Relaxed crystal structures

Sm4EuNi3C (Pmmm), relaxed in r2SCAN:
{"group": "Pmmm", "cell": {"a": 3.713, "b": 3.885, "c": 15.059}, "sites": [["Sm", "2q", 0, 0, 0.3903], ["Sm", "2t", 0.5, 0.5, 0.1914], ["Eu", "1a", 0, 0, 0], ["Ni", "1h", 0.5, 0.5, 0.5], ["Ni", "2q", 0, 0, 0.1985], ["C", "1g", 0, 0.5, 0.5]]}

Sm4EuNi3C (Cmcm), relaxed in r2SCAN:
{"group": "Cmcm", "cell": {"a": 3.804, "b": 54.428, "c": 3.869}, "sites": [["Sm", "4c", 0, 0.0285, 0.25], ["Sm", "4c", 0, 0.4252, 0.25], ["Sm", "4c", 0, 0.6332, 0.25], ["Sm", "4c", 0, 0.822, 0.25], ["Eu", "4c", 0, 0.7252, 0.25], ["Ni", "4c", 0, 0.4862, 0.25], ["Ni", "4c", 0, 0.0886, 0.25], ["Ni", "4c", 0, 0.8845, 0.25], ["C", "4c", 0, 0.6789, 0.25]]}

Sm4EuNi3C (P21/m), relaxed in r2SCAN:
{"group": "P2_1/m", "cell": {"a": 9.866, "b": 3.717, "c": 11.951, "beta": 113.45}, "sites": [["Sm", "2e", 0.9252, 0.25, 0.8493], ["Sm", "2e", 0.1264, 0.25, 0.632], ["Sm", "2e", 0.6766, 0.25, 0.5116], ["Sm", "2e", 0.5175, 0.25, 0.7698], ["Eu", "2e", 0.7107, 0.25, 0.093], ["Ni", "2e", 0.6994, 0.75, 0.7036], ["Ni", "2e", 0.9037, 0.75, 0.6462], ["Ni", "2e", 0.7677, 0.75, 0.9257], ["C", "2e", 0.3161, 0.75, 0.6944]]}

Sm5Ni3C (P21/m), relaxed in r2SCAN:
{"group": "P2_1/m", "cell": {"a": 9.942, "b": 3.716, "c": 11.548, "beta": 111.18}, "sites": [["Sm", "2e", 0.918, 0.25, 0.8476], ["Sm", "2e", 0.1237, 0.25, 0.6323], ["Sm", "2e", 0.6747, 0.25, 0.5122], ["Sm", "2e", 0.5102, 0.25, 0.7728], ["Sm", "2e", 0.7149, 0.25, 0.0922], ["Ni", "2e", 0.6966, 0.75, 0.7074], ["Ni", "2e", 0.9006, 0.75, 0.6418], ["Ni", "2e", 0.7619, 0.75, 0.9337], ["C", "2e", 0.3143, 0.75, 0.7035]]}

Sm4EuNi3C (Pmmn), relaxed in r2SCAN:
{"group": "Pmmn", "origin": 2, "cell": {"a": 3.713, "b": 3.834, "c": 29.941}, "sites": [["Sm", "2a", 0.25, 0.25, 0.0442], ["Sm", "2b", 0.25, 0.75, 0.1487], ["Sm", "2b", 0.25, 0.75, 0.7604], ["Sm", "2b", 0.25, 0.75, 0.65], ["Eu", "2b", 0.25, 0.75, 0.4538], ["Ni", "2a", 0.25, 0.25, 0.9268], ["Ni", "2b", 0.25, 0.75, 0.8746], ["Ni", "2b", 0.25, 0.75, 0.2947], ["C", "2a", 0.25, 0.25, 0.7053]]}

Sm4EuNi3C (Cmcm), relaxed in r2SCAN:
{"group": "Cmcm", "cell": {"a": 3.806, "b": 55.221, "c": 3.835}, "sites": [["Sm", "4c", 0, 0.03, 0.25], ["Sm", "4c", 0, 0.4252, 0.25], ["Sm", "4c", 0, 0.1198, 0.25], ["Sm", "4c", 0, 0.8224, 0.25], ["Eu", "4c", 0, 0.7261, 0.25], ["Ni", "4c", 0, 0.4873, 0.25], ["Ni", "4c", 0, 0.3624, 0.25], ["Ni", "4c", 0, 0.6639, 0.25], ["C", "4c", 0, 0.0748, 0.25]]}

Sm4EuNi3C (Pmmn), relaxed in r2SCAN:
{"group": "Pmmn", "origin": 2, "cell": {"a": 3.806, "b": 3.835, "c": 111.608}, "sites": [["Sm", "2a", 0.25, 0.25, 0.0113], ["Sm", "2b", 0.25, 0.75, 0.04], ["Sm", "2b", 0.25, 0.75, 0.9377], ["Sm", "2b", 0.25, 0.75, 0.0844], ["Sm", "2a", 0.25, 0.25, 0.1141], ["Sm", "2a", 0.25, 0.25, 0.8637], ["Sm", "2a", 0.25, 0.25, 0.1586], ["Sm", "2b", 0.25, 0.75, 0.1873], ["Sm", "2b", 0.25, 0.75, 0.7902], ["Sm", "2a", 0.25, 0.25, 0.7614], ["Sm", "2a", 0.25, 0.25, 0.2608], ["Sm", "2a", 0.25, 0.25, 0.717], ["Sm", "2b", 0.25, 0.75, 0.6873], ["Sm", "2b", 0.25, 0.75, 0.3349], ["Sm", "2b", 0.25, 0.75, 0.6428], ["Sm", "2a", 0.25, 0.25, 0.6142], ["Eu", "2a", 0.25, 0.25, 0.4098], ["Eu", "2a", 0.25, 0.25, 0.5664], ["Eu", "2a", 0.25, 0.25, 0.4618], ["Eu", "2a", 0.25, 0.25, 0.5142], ["Ni", "2a", 0.25, 0.25, 0.9819], ["Ni", "2b", 0.25, 0.75, 0.9689], ["Ni", "2b", 0.25, 0.75, 0.907], ["Ni", "2a", 0.25, 0.25, 0.8945], ["Ni", "2a", 0.25, 0.25, 0.8326], ["Ni", "2b", 0.25, 0.75, 0.8195], ["Ni", "2b", 0.25, 0.75, 0.2166], ["Ni", "2a", 0.25, 0.25, 0.2297], ["Ni", "2a", 0.25, 0.25, 0.2916], ["Ni", "2b", 0.25, 0.75, 0.3041], ["Ni", "2b", 0.25, 0.75, 0.366], ["Ni", "2a", 0.25, 0.25, 0.379], ["C", "2b", 0.25, 0.75, 0.0622], ["C", "2a", 0.25, 0.25, 0.1364], ["C", "2a", 0.25, 0.25, 0.7392], ["C", "2b", 0.25, 0.75, 0.6651]]}

Sm4EuNi3C (P21/m), relaxed in r2SCAN:
{"group": "P2_1/m", "cell": {"a": 17.941, "b": 3.798, "c": 6.134, "beta": 103.59}, "sites": [["Sm", "2e", 0.7056, 0.25, 0.3694], ["Eu", "2e", 0.9242, 0.25, 0.3169], ["Sm", "2e", 0.1388, 0.25, 0.2237], ["Sm", "2e", 0.3438, 0.25, 0.1891], ["Sm", "2e", 0.5266, 0.75, 0.2922], ["Ni", "2e", 0.7964, 0.75, 0.2133], ["Ni", "2e", 0.0169, 0.75, 0.1121], ["Ni", "2e", 0.2213, 0.75, 0.0279], ["C", "2e", 0.4128, 0.75, 0.4638]]}

Sm4EuNi3C (Cmcm), relaxed in r2SCAN:
{"group": "Cmcm", "cell": {"a": 3.764, "b": 113.918, "c": 3.853}, "sites": [["Sm", "4c", 0, 0.0146, 0.25], ["Sm", "4c", 0, 0.4637, 0.25], ["Sm", "4c", 0, 0.0582, 0.25], ["Sm", "4c", 0, 0.914, 0.25], ["Sm", "4c", 0, 0.6091, 0.25], ["Sm", "4c", 0, 0.6378, 0.25], ["Sm", "4c", 0, 0.8388, 0.25], ["Sm", "4c", 0, 0.1885, 0.25], ["Eu", "4c", 0, 0.2873, 0.25], ["Eu", "4c", 0, 0.2361, 0.25], ["Ni", "4c", 0, 0.4939, 0.25], ["Ni", "4c", 0, 0.4329, 0.25], ["Ni", "4c", 0, 0.58, 0.25], ["Ni", "4c", 0, 0.8761, 0.25], ["Ni", "4c", 0, 0.6674, 0.25], ["Ni", "4c", 0, 0.3194, 0.25], ["C", "4c", 0, 0.0364, 0.25], ["C", "4c", 0, 0.3764, 0.25]]}

Sm5Ni3C (Cmcm), relaxed in r2SCAN:
{"group": "Cmcm", "cell": {"a": 3.801, "b": 53.933, "c": 3.83}, "sites": [["Sm", "4c", 0, 0.0308, 0.25], ["Sm", "4c", 0, 0.4233, 0.25], ["Sm", "4c", 0, 0.1227, 0.25], ["Sm", "4c", 0, 0.8177, 0.25], ["Sm", "4c", 0, 0.7287, 0.25], ["Ni", "4c", 0, 0.4871, 0.25], ["Ni", "4c", 0, 0.359, 0.25], ["Ni", "4c", 0, 0.6679, 0.25], ["C", "4c", 0, 0.0768, 0.25]]}

Sm5Ni3C (P21/m), relaxed in r2SCAN:
{"group": "P2_1/m", "cell": {"a": 17.643, "b": 3.814, "c": 6.137, "beta": 103.15}, "sites": [["Sm", "2e", 0.7072, 0.25, 0.3605], ["Sm", "2e", 0.9243, 0.25, 0.3037], ["Sm", "2e", 0.136, 0.25, 0.2306], ["Sm", "2e", 0.3425, 0.25, 0.196], ["Sm", "2e", 0.5263, 0.75, 0.2902], ["Ni", "2e", 0.8031, 0.75, 0.2115], ["Ni", "2e", 0.0143, 0.75, 0.1252], ["Ni", "2e", 0.2185, 0.75, 0.0321], ["C", "2e", 0.4118, 0.75, 0.4673]]}

Sm4EuNi3C (C2/m), relaxed in r2SCAN:
{"group": "C2/m", "cell": {"a": 32.688, "b": 3.69, "c": 13.697, "beta": 98.04}, "sites": [["Sm", "4i", 0.0472, 0, 0.2491], ["Sm", "4i", 0.0536, 0, 0.9881], ["Sm", "4i", 0.1515, 0, 0.2276], ["Sm", "4i", 0.2521, 0, 0.1116], ["Sm", "4i", 0.345, 0, 0.2747], ["Sm", "4i", 0.3479, 0, 0.0076], ["Sm", "4i", 0.4462, 0, 0.5116], ["Sm", "4i", 0.4503, 0, 0.2483], ["Eu", "4i", 0.1514, 0, 0.484], ["Eu", "4i", 0.259, 0, 0.624], ["Ni", "4i", 0.011, 0, 0.596], ["Ni", "4i", 0.091, 0, 0.6444], ["Ni", "4i", 0.1179, 0, 0.8369], ["Ni", "4i", 0.3896, 0, 0.6661], ["Ni", "4i", 0.4087, 0, 0.8598], ["Ni", "4i", 0.4897, 0, 0.9044], ["C", "4i", 0.1793, 0, 0.8737], ["C", "4i", 0.2062, 0, 0.9596]]}
